Relaxed point defects in In2PSb (P-4m2)

Each is one defect in a periodic cell, named by the atoms that it adds and removes. Nearby atoms may have rearranged, and its site needn't be the most stable one. Unless it was free, the lattice is the bulk crystal's, which may come from another functional.

One interstitial P atom (In24P13Sb12, charge +2, atomic moments summing to 0.5 μB), loosely relaxed in r2SCAN:
49
Lattice="-4.3996 -8.7992 -6.2488 4.3996 -8.7992 6.2488 -8.7992 4.3996 6.2488" pbc="T T T"
P -4.29 -8.804 -6.06
P -3.825 -8.823 -3.847
Sb -6.592 -6.575 -3.151
In -2.35 -13.104 -1.418
In -6.511 -8.791 -1.438
In -2.298 -4.516 -1.445
In -6.549 -4.374 -1.444
In -2.07 -8.826 -1.206
P -4.455 -13.16 0.047
P -8.741 -8.812 -0.019
P -4.363 -8.803 0.031
P -8.716 -4.402 -0.036
P -4.405 -4.433 0.008
In -0.143 -14.983 1.232
In -0.147 -2.629 1.212
In -8.745 -6.586 1.326
In -8.748 -2.224 1.338
In -4.395 -6.605 1.428
In -4.415 -2.222 1.393
In -4.409 -10.986 1.471
In 0.045 -10.935 1.5
In 0.034 -6.667 1.503
Sb -11.069 -6.496 2.94
Sb -11.066 -2.356 2.953
Sb -2.187 -10.955 3.147
Sb -6.609 -6.582 3.11
Sb -6.602 -2.244 3.111
Sb -2.194 -2.205 3.094
Sb -6.614 -11.008 3.183
Sb 2.259 -11.015 3.222
Sb -2.205 -6.578 3.156
Sb 2.258 -6.58 3.216
In -6.55 -8.764 4.805
In -6.536 -4.412 4.848
In -6.5 -0.044 4.785
In -6.528 -13.201 4.901
In -2.223 -8.769 4.866
In -2.228 -4.377 4.862
In 2.145 -8.796 4.974
P -8.831 -8.51 6.074
P -8.791 -0.304 6.058
P -4.416 -8.779 6.282
P -0.055 -8.787 6.31
P -8.676 -4.403 6.322
P -4.394 -4.386 6.294
In -4.383 -6.588 7.683
In -0.034 -6.573 7.679
In -4.378 -2.179 7.674
Sb -2.205 -6.585 9.428

One interstitial Sb atom (In24P12Sb13, charge +1), relaxed in r2SCAN:
49
Lattice="-4.3996 -8.7992 -6.2488 4.3996 -8.7992 6.2488 -8.7992 4.3996 6.2488" pbc="T T T"
Sb -2.146 -11.008 -3.022
Sb -6.794 -6.522 -2.998
Sb -2.266 -6.545 -3.011
In -2.188 -13.223 -1.352
In -2.195 -8.783 -1.363
In -6.615 -8.745 -1.309
In -6.527 -4.33 -1.306
In -2.138 -4.47 -1.181
Sb -0.002 -17.551 -0.001
P -4.416 -13.129 0.012
P -4.379 -8.739 0.034
P -0.012 -13.17 0.073
P -4.372 -4.359 0.115
P -8.736 -8.841 0.182
P 0.037 -4.457 0.172
P -8.593 -4.303 0.234
In -4.309 -10.924 1.416
In 0.11 -10.946 1.364
In -8.756 -6.599 1.495
In -4.38 -6.572 1.467
In 0.056 -6.649 1.495
In 0.057 -2.285 1.548
In -4.431 -2.155 1.494
In -0.127 -15.239 1.607
In -8.851 -2.074 1.553
Sb -6.493 -11.094 3.134
Sb -2.077 -10.987 3.142
Sb -2.187 -2.068 3.141
Sb -6.568 -6.652 3.187
Sb -2.173 -6.589 3.154
Sb -6.629 -2.084 3.188
Sb 2.155 -11.035 3.402
In -6.696 -4.359 4.722
In -2.12 -4.306 4.725
In -6.703 -8.893 4.829
In -2.295 -8.79 4.837
In -6.221 -13.151 4.995
In 1.834 -8.735 4.983
In -6.542 -0.105 5.129
P -4.407 -4.241 5.93
P -4.491 -8.826 6.21
P -8.769 -4.368 6.262
P -0.251 -8.715 6.409
In -4.456 -6.467 7.115
In -0.179 -6.468 7.7
In -4.341 -2.377 7.727
P -4.402 -5.483 9.399
Sb -6.551 -2.243 9.438
Sb -2.206 -6.659 9.708

One interstitial Sb atom (In24P12Sb13, charge +3), relaxed in r2SCAN:
49
Lattice="-4.3996 -8.7992 -6.2488 4.3996 -8.7992 6.2488 -8.7992 4.3996 6.2488" pbc="T T T"
Sb -2.308 -10.886 -3.098
Sb -6.62 -6.543 -3.087
Sb -2.212 -6.547 -3.138
In -6.712 -8.774 -1.451
In -2.202 -13.165 -1.407
In -6.671 -4.343 -1.379
In -2.265 -4.279 -1.445
In -2.679 -8.686 -1.234
P -4.368 -13.155 0.011
P -0.031 -13.195 -0.003
P -4.449 -4.331 -0.042
P -0.089 -4.307 -0.048
P -8.859 -4.383 0.136
P -4.719 -8.736 0.211
In -8.926 -6.847 1.234
In -8.809 -1.906 1.223
In -0.059 -10.984 1.326
In -0.089 -6.511 1.291
In -4.384 -2.15 1.343
In -0.112 -2.105 1.332
In -0.065 -15.4 1.386
In -4.495 -6.431 1.432
In -4.462 -11.016 1.478
Sb 2.142 -10.91 3.048
Sb -2.221 -10.959 3.113
Sb -2.25 -6.561 3.064
Sb -6.737 -6.544 3.139
Sb 2.087 -6.527 3.063
Sb -6.618 -2.255 3.111
Sb -2.235 -2.18 3.124
Sb -6.615 -10.983 3.221
Sb -8.864 -4.372 3.271
In -2.166 -8.741 4.773
In 2.115 -8.724 4.785
In -2.092 -4.388 4.807
In -6.735 -0.016 4.809
In -6.648 -13.187 4.918
In -6.66 -8.764 4.874
In -6.259 -4.395 5.048
P -4.387 -8.575 6.134
P -8.853 -4.349 6.072
P -0.036 -8.738 6.241
P 4.306 -8.742 6.204
P -4.511 -0.179 6.156
P -4.16 -4.385 6.397
In 0.019 -6.556 7.642
In -4.335 -6.568 7.771
In -4.408 -2.204 7.763
Sb -2.125 -6.58 9.441

One interstitial Sb atom (In24P12Sb13, charge -1), loosely relaxed in r2SCAN:
49
Lattice="-4.3996 -8.7992 -6.2488 4.3996 -8.7992 6.2488 -8.7992 4.3996 6.2488" pbc="T T T"
Sb -6.49 -6.633 -3.182
Sb -2.258 -6.442 -3.022
In -2.196 -8.763 -1.459
In -2.285 -13.121 -1.444
In -6.579 -8.801 -1.414
In -6.344 -4.494 -1.357
In -2.203 -4.293 -1.299
P -8.505 -5.571 -0.725
P -0.092 -13.2 0.012
P -4.376 -8.808 0.011
P -0.055 -8.811 0.043
P -4.303 -4.352 0.16
Sb -9.897 -4.07 0.745
In 0.031 -15.464 1.338
In -4.415 -11.018 1.435
In -8.56 -6.977 1.378
In -4.334 -6.626 1.437
In 0.03 -6.58 1.399
In 0.049 -2.167 1.38
In -0.076 -11.028 1.458
In -4.413 -2.15 1.534
In -8.808 -1.707 1.508
Sb -6.696 -10.809 3.038
Sb -10.873 -6.57 3.032
Sb 2.143 -10.962 3.147
Sb -2.147 -6.595 3.146
Sb -2.131 -2.2 3.132
Sb -2.261 -11.039 3.236
Sb 2.172 -6.601 3.169
Sb -6.531 -6.535 3.167
Sb -6.636 -2.095 3.192
In -7.09 -12.93 4.731
In -2.317 -8.771 4.871
In 1.858 -8.794 4.867
In -6.704 -8.699 4.891
In -2.243 -4.385 4.851
In -6.704 -4.333 4.859
In -6.573 0.115 4.873
P 4.04 -8.82 6.195
P -4.493 -8.517 6.242
P -4.466 -4.427 6.212
P -4.389 -0.255 6.197
P -0.052 -4.395 6.267
P -8.769 0.021 6.261
P -0.209 -8.773 6.361
In -4.483 -2.328 7.623
In 0.007 -6.548 7.727
In -4.366 -6.467 7.764
Sb -2.16 -6.425 9.483

One interstitial Sb atom (In24P12Sb13, charge -3), loosely relaxed in r2SCAN:
49
Lattice="-4.3996 -8.7992 -6.2488 4.3996 -8.7992 6.2488 -8.7992 4.3996 6.2488" pbc="T T T"
Sb -2.568 -8.992 -3.432
Sb -6.614 -6.595 -3.132
In -5.133 -8.769 -2.114
In -6.686 -4.386 -1.391
In -2.302 -4.653 -1.254
In -2.311 -12.103 -1.045
In -1.985 -9.334 -0.732
P -0.09 -4.586 -0.045
P -8.885 -4.443 0.001
P -4.465 -13.118 0.102
P -4.511 -4.356 0.069
P -4.27 -8.684 0.306
In -0.305 -15.205 1.062
In -8.87 -6.867 1.121
In -0.27 -2.301 1.244
In -8.863 -2.16 1.31
In -4.504 -2.101 1.421
In 0.15 -11.117 1.539
In -4.509 -10.953 1.559
In 0.122 -6.59 1.594
In -4.537 -6.469 1.564
Sb -11.164 -7.763 2.417
Sb -11.234 -1.786 2.708
Sb -6.788 -11.005 3.137
Sb -2.183 -10.978 3.148
Sb -6.834 -6.544 3.103
Sb -2.226 -6.496 3.148
Sb -6.728 -2.205 3.12
Sb -2.302 -2.112 3.188
Sb 2.273 -11.195 3.313
Sb 2.244 -6.297 3.356
In 2.157 -8.758 4.627
In -6.601 -8.762 4.775
In -2.201 -8.731 4.807
In -6.712 -13.206 4.869
In -6.612 -4.394 4.881
In -2.22 -4.329 4.923
In -6.603 -0.056 4.921
P -4.233 -0.195 5.885
P -8.835 -8.622 6.07
P -4.397 -8.754 6.167
P -0.027 -8.762 6.216
P 4.258 -8.785 6.201
P -4.434 -4.412 6.289
P -8.546 -4.424 6.562
In -4.606 -2.115 7.573
In -4.45 -6.623 7.674
In -0.052 -6.607 7.656
Sb -2.243 -6.641 9.413

One interstitial Sb atom (In24P12Sb13, charge +2, atomic moments summing to 0.5 μB), relaxed in r2SCAN:
49
Lattice="-4.3996 -8.7992 -6.2488 4.3996 -8.7992 6.2488 -8.7992 4.3996 6.2488" pbc="T T T"
Sb -2.293 -10.874 -3.052
Sb -6.593 -6.574 -3.127
Sb -2.201 -6.554 -3.101
In -6.664 -4.346 -1.471
In -2.177 -13.176 -1.405
In -6.749 -8.773 -1.444
In -2.272 -4.276 -1.433
In -2.681 -8.69 -1.142
P -4.478 -4.332 -0.054
P -4.355 -13.161 0.007
P -0.008 -13.2 0.013
P -8.832 -4.376 0.002
P -0.097 -4.3 -0.019
P -4.787 -8.728 0.227
In -8.918 -6.76 1.233
In -8.805 -1.971 1.207
In -0.045 -10.947 1.291
In -0.097 -6.521 1.291
In -4.417 -2.162 1.348
In -0.022 -15.418 1.376
In -0.083 -2.108 1.367
In -4.473 -11.015 1.475
In -4.537 -6.424 1.451
Sb -2.203 -10.943 3.073
Sb -2.264 -6.554 3.061
Sb 2.09 -6.537 3.064
Sb -6.628 -2.271 3.146
Sb -2.249 -2.176 3.118
Sb -6.628 -10.976 3.215
Sb -6.753 -6.513 3.19
Sb -8.879 -4.345 3.271
In -2.172 -8.743 4.764
In 2.135 -8.739 4.787
In -2.079 -4.385 4.806
In -6.753 -0.023 4.827
In -6.648 -13.206 4.859
In -6.648 -8.763 4.874
In -6.279 -4.386 5.15
P -4.379 -8.609 6.144
P -8.875 -4.322 6.055
P -0.034 -8.753 6.23
P 4.339 -8.767 6.2
P -4.535 -0.127 6.179
P -4.109 -4.376 6.41
In 0.024 -6.567 7.632
In -4.331 -6.577 7.755
In -4.408 -2.18 7.751
Sb -6.652 -6.52 9.288
Sb -2.126 -6.616 9.419

One interstitial Sb atom (In24P12Sb13, charge -2, atomic moments summing to 0.5 μB), relaxed in r2SCAN:
49
Lattice="-4.3996 -8.7992 -6.2488 4.3996 -8.7992 6.2488 -8.7992 4.3996 6.2488" pbc="T T T"
Sb -2.645 -9.024 -3.49
Sb -6.62 -6.601 -3.104
In -5.172 -8.795 -2.103
In -6.685 -4.393 -1.376
In -2.335 -4.571 -1.288
In -2.29 -12.346 -1.157
In -1.936 -9.344 -0.827
P -0.106 -4.597 -0.101
P -8.888 -4.429 -0.002
P -4.458 -13.118 0.109
P -4.511 -4.376 0.076
P -4.215 -8.747 0.279
In -0.279 -15.161 1.14
In -8.834 -6.843 1.109
In -0.359 -2.349 1.199
In -8.866 -2.155 1.314
In -4.523 -2.118 1.419
In -4.496 -6.517 1.547
In 0.14 -11.059 1.587
In -4.519 -10.973 1.577
In 0.101 -6.57 1.567
Sb -11.188 -7.725 2.325
Sb -11.204 -1.823 2.766
Sb -6.807 -6.55 3.085
Sb -6.733 -2.208 3.117
Sb -6.796 -10.994 3.152
Sb -2.2 -10.984 3.166
Sb -2.211 -6.504 3.164
Sb -2.33 -2.124 3.187
Sb 2.281 -11.102 3.327
Sb 2.24 -6.289 3.349
In 2.184 -8.707 4.736
In -6.61 -8.747 4.783
In -2.211 -8.735 4.823
In -6.713 -13.2 4.873
In -6.589 -4.399 4.867
In -2.222 -4.329 4.922
In -6.596 -0.049 4.891
P -4.237 -0.176 5.885
P -8.819 -8.587 6.14
P -0.031 -8.764 6.231
P -4.413 -8.748 6.182
P 4.304 -8.757 6.28
P -4.431 -4.397 6.299
P -8.544 -4.414 6.54
In -4.585 -2.092 7.571
In -4.449 -6.612 7.676
In -0.045 -6.609 7.676
Sb -2.249 -6.622 9.41

One interstitial In atom (In25P12Sb12, charge +3), relaxed in r2SCAN:
49
Lattice="-4.3996 -8.7992 -6.2488 4.3996 -8.7992 6.2488 -8.7992 4.3996 6.2488" pbc="T T T"
Sb -2.338 -10.89 -3.143
In -4.426 -8.796 -3.088
Sb -6.504 -6.695 -3.13
In -2.285 -4.384 -1.464
In -2.277 -13.143 -1.393
In -6.537 -4.423 -1.394
In -6.845 -8.867 -1.179
In -1.992 -8.7 -1.206
P -8.775 -4.385 -0.058
P -4.407 -8.804 -0.017
P -4.391 -4.404 0.018
In 0.08 -15.222 1.181
In -0.136 -2.379 1.192
In -4.387 -11.034 1.406
In -4.45 -6.591 1.409
In -8.856 -6.479 1.412
In -8.731 -2.211 1.353
In -4.434 -2.19 1.379
In 0.063 -10.994 1.475
In -0.018 -6.594 1.48
Sb -2.181 -11.051 3.106
Sb -6.585 -10.975 3.123
Sb -6.658 -6.572 3.117
Sb -2.25 -6.639 3.127
Sb -10.965 -2.204 3.08
Sb -6.589 -2.201 3.127
Sb 2.201 -6.537 3.152
Sb -2.249 -2.213 3.166
In -6.58 -13.179 4.817
In -6.539 -8.771 4.799
In -2.214 -8.848 4.825
In 2.172 -8.763 4.824
In -6.517 -4.389 4.831
In -6.629 0.007 4.796
In -2.17 -4.464 4.863
P -8.788 -8.649 6.128
P -8.86 -0.136 6.144
P -4.389 -8.807 6.244
P -0.011 -8.832 6.212
P 4.389 -8.81 6.235
P -4.359 -4.407 6.255
P 0.002 -4.437 6.287
P -8.638 -4.393 6.357
P -4.589 0.017 6.41
In 0.031 -6.682 7.619
In -4.322 -6.613 7.625
In -4.403 -2.26 7.707
Sb -6.501 -6.571 9.374
Sb -2.138 -6.583 9.378

One interstitial In atom (In25P12Sb12, charge +1), relaxed in r2SCAN:
49
Lattice="-4.3996 -8.7992 -6.2488 4.3996 -8.7992 6.2488 -8.7992 4.3996 6.2488" pbc="T T T"
P -4.418 -8.803 -6.118
Sb -2.276 -10.951 -3.133
In -4.422 -8.794 -3.138
Sb -6.582 -6.616 -3.134
In -2.277 -4.474 -1.461
In -2.223 -13.138 -1.408
In -6.622 -4.378 -1.438
In -6.929 -8.783 -1.238
In -1.9 -8.796 -1.241
P -4.409 -8.794 -0.135
P -4.386 -13.2 0.012
P -8.812 -4.396 -0.025
P -4.427 -4.396 -0.04
In -0.007 -15.099 1.206
In -0.045 -2.499 1.218
In -4.396 -6.613 1.314
In -4.402 -10.967 1.355
In -8.844 -6.535 1.44
In -8.786 -2.202 1.367
In -4.413 -2.204 1.371
In 0.083 -10.958 1.499
In 0.058 -6.654 1.5
Sb -6.581 -11.002 3.133
Sb -2.204 -10.974 3.091
Sb -6.573 -6.58 3.057
Sb -2.223 -6.593 3.096
Sb -11.022 -2.264 3.068
Sb -6.593 -2.238 3.091
Sb -2.209 -2.161 3.125
Sb 2.23 -6.606 3.238
In -6.542 -8.756 4.772
In -2.214 -8.785 4.825
In -6.464 -4.416 4.822
In -2.155 -4.398 4.831
In -6.663 -0.051 4.789
In -6.648 -13.191 4.891
In 2.204 -8.817 4.929
P -8.762 -8.545 6.116
P -8.861 -0.257 6.133
P -4.397 -8.788 6.244
P -0.031 -8.798 6.252
P -4.326 -4.401 6.266
P -8.548 -4.407 6.359
P -4.648 -0.006 6.414
In -4.363 -6.605 7.658
In -0.013 -6.611 7.657
In -4.422 -2.246 7.726
Sb -6.519 -6.608 9.443
Sb -2.192 -6.592 9.414

One interstitial In atom (In25P12Sb12, charge +2, atomic moments summing to 0.6 μB), relaxed in r2SCAN:
49
Lattice="-4.3996 -8.7992 -6.2488 4.3996 -8.7992 6.2488 -8.7992 4.3996 6.2488" pbc="T T T"
P -4.414 -8.809 -6.178
Sb -2.278 -10.943 -3.132
In -4.417 -8.792 -3.128
Sb -6.568 -6.628 -3.131
In -2.281 -4.432 -1.452
In -2.247 -13.159 -1.405
In -6.59 -4.381 -1.423
In -6.87 -8.803 -1.233
In -1.956 -8.778 -1.228
P -4.407 -8.795 -0.076
P -4.393 -13.213 0.018
P -8.798 -4.39 -0.038
P -4.416 -4.39 -0.014
In 0.018 -15.16 1.213
In -0.067 -2.443 1.22
In -4.397 -11 1.378
In -4.421 -6.592 1.357
In -8.834 -6.514 1.419
In -8.761 -2.207 1.359
In -4.43 -2.186 1.372
In 0.071 -10.981 1.491
In 0.027 -6.627 1.493
Sb -6.582 -10.996 3.13
Sb -2.198 -10.994 3.096
Sb -6.608 -6.586 3.089
Sb -2.235 -6.599 3.109
Sb -10.997 -2.243 3.081
Sb -6.595 -2.227 3.112
Sb -2.223 -2.181 3.13
Sb 2.223 -6.591 3.195
In -6.541 -8.773 4.79
In -2.22 -8.801 4.821
In -6.498 -4.412 4.828
In -2.166 -4.416 4.845
In -6.637 -0.026 4.79
In -6.618 -13.189 4.86
In 2.185 -8.802 4.885
P -8.778 -8.608 6.128
P -8.849 -0.194 6.141
P -4.395 -8.795 6.247
P -0.028 -8.804 6.232
P -4.346 -4.403 6.259
P -8.603 -4.403 6.357
P -4.598 0.002 6.4
In -4.344 -6.606 7.644
In -0.005 -6.634 7.638
In -4.406 -2.253 7.712
Sb -6.511 -6.597 9.411
Sb -2.174 -6.589 9.4

In in place of one P atom (In25P11Sb12, charge -2), relaxed in r2SCAN:
48
Lattice="-4.3996 -8.7992 -6.2488 4.3996 -8.7992 6.2488 -8.7992 4.3996 6.2488" pbc="T T T"
Sb -2.2 -11.045 -3.084
Sb -6.594 -6.549 -3.086
Sb -2.215 -6.533 -3.084
In -2.196 -8.785 -1.465
In -2.178 -13.243 -1.411
In -6.585 -8.778 -1.417
In -6.535 -4.383 -1.364
In -2.127 -4.355 -1.39
P -0.013 -13.127 0.005
P -8.785 -8.79 0.006
P -4.369 -8.771 -0.024
P -8.701 -4.381 0.017
P -4.329 -4.382 0.016
In 0.001 -15.282 1.412
In -4.381 -10.987 1.355
In -0.017 -10.958 1.355
In -8.812 -6.583 1.416
In -4.367 -6.587 1.404
In 0 -6.633 1.36
In 0.018 -2.302 1.414
In -8.828 -2.204 1.434
In -4.364 -2.183 1.429
Sb -6.554 -11.013 3.074
Sb -2.199 -11.007 3.113
Sb 2.134 -10.995 3.089
Sb -6.582 -6.608 3.113
Sb -2.178 -6.607 3.137
Sb 2.156 -6.617 3.08
Sb -6.589 -2.187 3.124
Sb -2.174 -2.232 3.183
In -6.472 -13.201 4.84
In -6.646 -8.824 4.821
In -2.302 -8.818 4.845
In 2.074 -8.808 4.818
In -6.594 -4.4 4.823
In -6.585 0.026 4.835
In -2.227 -4.413 4.883
P -0.107 -8.83 6.209
In 4.389 -8.791 6.244
P -8.806 -4.395 6.199
P 0.008 -4.426 6.243
P -4.471 -8.809 6.262
P -4.427 -4.424 6.274
P -8.76 -0.064 6.264
In 0.026 -6.654 7.631
In -4.424 -6.616 7.694
In -4.404 -2.205 7.665
Sb -2.155 -6.593 9.332

In in place of one P atom (In25P11Sb12, charge -1, atomic moments summing to 0.5 μB), relaxed in r2SCAN:
48
Lattice="-4.3996 -8.7992 -6.2488 4.3996 -8.7992 6.2488 -8.7992 4.3996 6.2488" pbc="T T T"
Sb -6.59 -6.552 -3.103
Sb -2.232 -6.553 -3.119
In -2.224 -8.788 -1.463
In -2.22 -13.219 -1.43
In -6.571 -8.783 -1.427
In -6.504 -4.38 -1.388
In -2.137 -4.381 -1.422
In -0.018 -17.549 -0.016
P -0.042 -13.067 -0.034
P -8.757 -8.802 0.013
P -4.383 -8.794 -0.009
P -8.639 -4.379 0.047
P -4.317 -4.39 0.004
In -0.017 -15.203 1.374
In -4.413 -11.001 1.398
In -0.045 -10.925 1.358
In -8.764 -6.593 1.416
In -4.362 -6.591 1.39
In 0.012 -6.638 1.382
In 0.023 -2.389 1.37
In -8.813 -2.188 1.446
In -4.386 -2.202 1.421
Sb -6.58 -11.041 3.15
Sb -2.212 -10.991 3.123
Sb 2.127 -11.006 3.079
Sb -10.991 -6.623 3.107
Sb -6.559 -6.614 3.125
Sb -2.181 -6.599 3.13
Sb 2.173 -6.644 3.126
Sb -6.582 -2.207 3.132
Sb -2.167 -2.212 3.128
In -6.637 -8.812 4.841
In -2.325 -8.801 4.845
In -6.593 -4.408 4.836
In -6.538 0.004 4.824
In -6.392 -13.252 4.907
In 1.99 -8.865 4.859
In -2.221 -4.399 4.857
P -0.155 -8.824 6.248
P -8.82 -4.381 6.185
P -0.009 -4.408 6.244
P -8.746 -0.101 6.204
P -4.472 -8.788 6.288
P -4.412 -4.399 6.271
In 0.018 -6.628 7.637
In -4.414 -6.584 7.701
In -4.395 -2.203 7.685
Sb -2.154 -6.594 9.356

In in place of one Sb atom (In25P12Sb11, charge -2), relaxed in r2SCAN:
48
Lattice="-4.3996 -8.7992 -6.2488 4.3996 -8.7992 6.2488 -8.7992 4.3996 6.2488" pbc="T T T"
Sb -6.588 -6.609 -3.17
Sb -2.187 -10.993 -3.096
In -2.199 -6.597 -3.112
In -2.204 -13.195 -1.426
In -6.596 -8.783 -1.416
In -2.209 -8.706 -1.448
In -2.197 -4.492 -1.447
In -6.599 -4.435 -1.42
P -0.027 -13.201 -0.013
P -4.415 -8.83 0.016
P -8.777 -4.415 -0.01
P -4.408 -4.373 0.005
In 0.113 -15.407 1.433
In -4.419 -11.007 1.421
In 0.027 -11.009 1.395
In -8.807 -6.599 1.41
In -4.407 -6.595 1.375
In 0.02 -6.595 1.358
In -8.899 -2.203 1.444
In -4.398 -2.198 1.418
In 0.051 -2.193 1.402
Sb -2.192 -11.013 3.116
Sb 2.192 -11.009 3.148
Sb -6.59 -6.592 3.126
Sb -2.186 -6.592 3.09
Sb 2.19 -6.602 3.118
Sb -6.598 -2.188 3.104
Sb -2.169 -2.19 3.112
Sb -6.609 -11.007 3.159
In -2.204 -8.791 4.816
In 2.194 -8.808 4.823
In -6.609 -4.374 4.835
In -2.202 -4.394 4.821
In -6.608 -0.013 4.843
In -6.608 -13.22 4.876
In -6.604 -8.783 4.863
P -4.376 -8.789 6.232
P -0.008 -8.799 6.24
P 4.368 -8.81 6.235
P -4.394 -4.398 6.243
P -0.009 -4.407 6.246
P -4.396 -0.002 6.246
P -8.792 -4.422 6.255
P -8.788 0.029 6.257
In -4.43 -6.603 7.652
In -0.015 -6.606 7.666
In -4.396 -2.199 7.659
Sb -2.222 -6.601 9.372

In in place of one Sb atom (In25P12Sb11, charge -1, atomic moments summing to 0.5 μB), relaxed in r2SCAN:
48
Lattice="-4.3996 -8.7992 -6.2488 4.3996 -8.7992 6.2488 -8.7992 4.3996 6.2488" pbc="T T T"
Sb -6.606 -6.61 -3.175
Sb -2.192 -10.884 -3.111
In -2.217 -13.14 -1.432
In -6.606 -8.775 -1.421
In -6.59 -4.433 -1.44
In -2.197 -8.649 -1.325
In -2.191 -4.552 -1.331
P -0.038 -13.198 -0.035
P -8.8 -8.795 0.002
P -4.429 -8.802 0.031
P -8.768 -4.41 -0.034
P -4.419 -4.397 0.023
In 0.048 -15.413 1.393
In -4.414 -11.009 1.417
In 0.008 -11.03 1.391
In -8.799 -6.582 1.393
In -4.424 -6.596 1.422
In 0.037 -6.591 1.413
In -8.84 -2.206 1.405
In -4.384 -2.195 1.416
In 0.026 -2.178 1.396
In -10.999 -2.201 3.036
Sb 2.19 -11.113 3.133
Sb -6.605 -11.006 3.145
Sb -2.193 -11.008 3.112
Sb -6.615 -6.594 3.143
Sb -2.188 -6.589 3.105
Sb -6.587 -2.194 3.103
Sb -2.173 -2.191 3.121
In 2.185 -8.859 4.813
In -2.198 -8.796 4.812
In -6.601 -4.373 4.835
In -2.213 -4.393 4.83
In -6.593 -0.009 4.826
In -6.602 -13.22 4.854
In -6.605 -8.795 4.857
P -4.374 -8.795 6.217
P -0.005 -8.809 6.231
P 4.366 -8.818 6.208
P -0.013 -4.396 6.237
P -8.769 -4.402 6.289
P -4.403 -4.402 6.253
P -8.76 0.01 6.278
In -4.419 -6.618 7.639
In -0.017 -6.605 7.644
In -4.392 -2.197 7.653
Sb -2.219 -6.602 9.358
Sb -6.582 -2.199 9.392

Sb in place of one In atom (In47P24Sb25, charge +2), relaxed in r2SCAN:
96
Lattice="0 8.7992 12.4977 8.7992 -13.1988 0 8.7992 13.1988 0" pbc="T T T"
P 8.806 -8.858 0.004
P 4.406 -4.399 0.002
P 8.807 -4.429 0.001
P 13.202 -4.4 0.006
P 8.804 4.405 0.005
P 8.804 8.822 0.006
In 4.473 2.198 1.314
In 13.122 2.2 1.318
In 4.417 -2.208 1.404
In 8.796 -2.218 1.403
In 13.175 -2.208 1.408
In 8.797 2.193 1.39
In 4.426 6.606 1.408
In 8.799 6.609 1.406
In 13.174 6.608 1.404
Sb 8.799 -11 1.471
In 8.801 -6.584 1.466
In 8.796 10.983 1.461
Sb 6.572 -6.593 3.124
Sb 11.027 -6.594 3.127
Sb 6.604 -2.206 3.125
Sb 10.986 -2.207 3.128
Sb 2.3 2.205 3.127
Sb 6.592 2.202 3.138
Sb 11.001 2.204 3.138
Sb 15.3 2.201 3.13
Sb 6.61 6.599 3.132
Sb 10.99 6.601 3.128
Sb 6.573 10.988 3.127
Sb 11.019 10.991 3.125
In 6.603 -4.394 4.847
In 6.603 -0.011 4.833
In 11.001 -0.01 4.833
In 6.607 4.407 4.847
In 11.007 4.411 4.845
In 11.002 8.787 4.847
In 11.009 -4.395 4.851
In 15.421 4.449 4.87
In 2.193 4.451 4.875
In 6.605 8.786 4.851
In 6.626 13.149 4.863
In 10.981 13.152 4.861
P 8.804 -4.403 6.244
P 4.397 0.011 6.238
P 8.802 0.001 6.24
P 13.207 0.014 6.236
P 8.806 4.388 6.248
P 8.804 8.793 6.247
P 13.203 8.792 6.247
P 4.403 4.385 6.264
P 13.208 4.387 6.261
P 4.406 8.792 6.254
P 8.803 13.205 6.266
P 8.805 17.596 6.269
In 8.796 -2.198 7.629
In 8.8 2.19 7.649
In 8.8 6.588 7.643
In 4.424 11.001 7.635
In 13.17 10.997 7.632
In 8.798 -6.581 7.667
In 4.405 2.187 7.678
In 13.194 2.189 7.674
In 4.392 6.6 7.672
In 13.207 6.602 7.665
In 8.797 10.98 7.657
In 8.798 15.399 7.682
Sb 6.587 -2.196 9.333
Sb 11.004 -2.191 9.334
Sb 6.62 2.194 9.395
Sb 10.979 2.194 9.394
Sb 2.184 6.605 9.401
Sb 6.607 6.581 9.367
Sb 10.995 6.582 9.365
Sb 15.41 6.606 9.399
Sb 6.601 11.002 9.369
Sb 10.993 11.002 9.369
Sb 6.593 15.415 9.384
Sb 11.002 15.414 9.384
In 6.546 -0.032 11.065
In 11.065 -0.03 11.067
In 6.605 4.398 11.099
In 11.008 4.4 11.097
In 2.267 8.839 11.061
In 6.631 8.787 11.058
In 10.981 8.788 11.057
In 15.34 8.837 11.065
In 6.632 13.202 11.069
In 10.978 13.203 11.07
In 6.603 17.606 11.108
In 11.006 17.605 11.106
P 8.805 -4.341 12.495
P 4.434 8.783 12.48
P 8.805 8.784 12.494
P 13.174 8.783 12.484
P 4.433 13.214 12.485
P 13.177 13.213 12.485
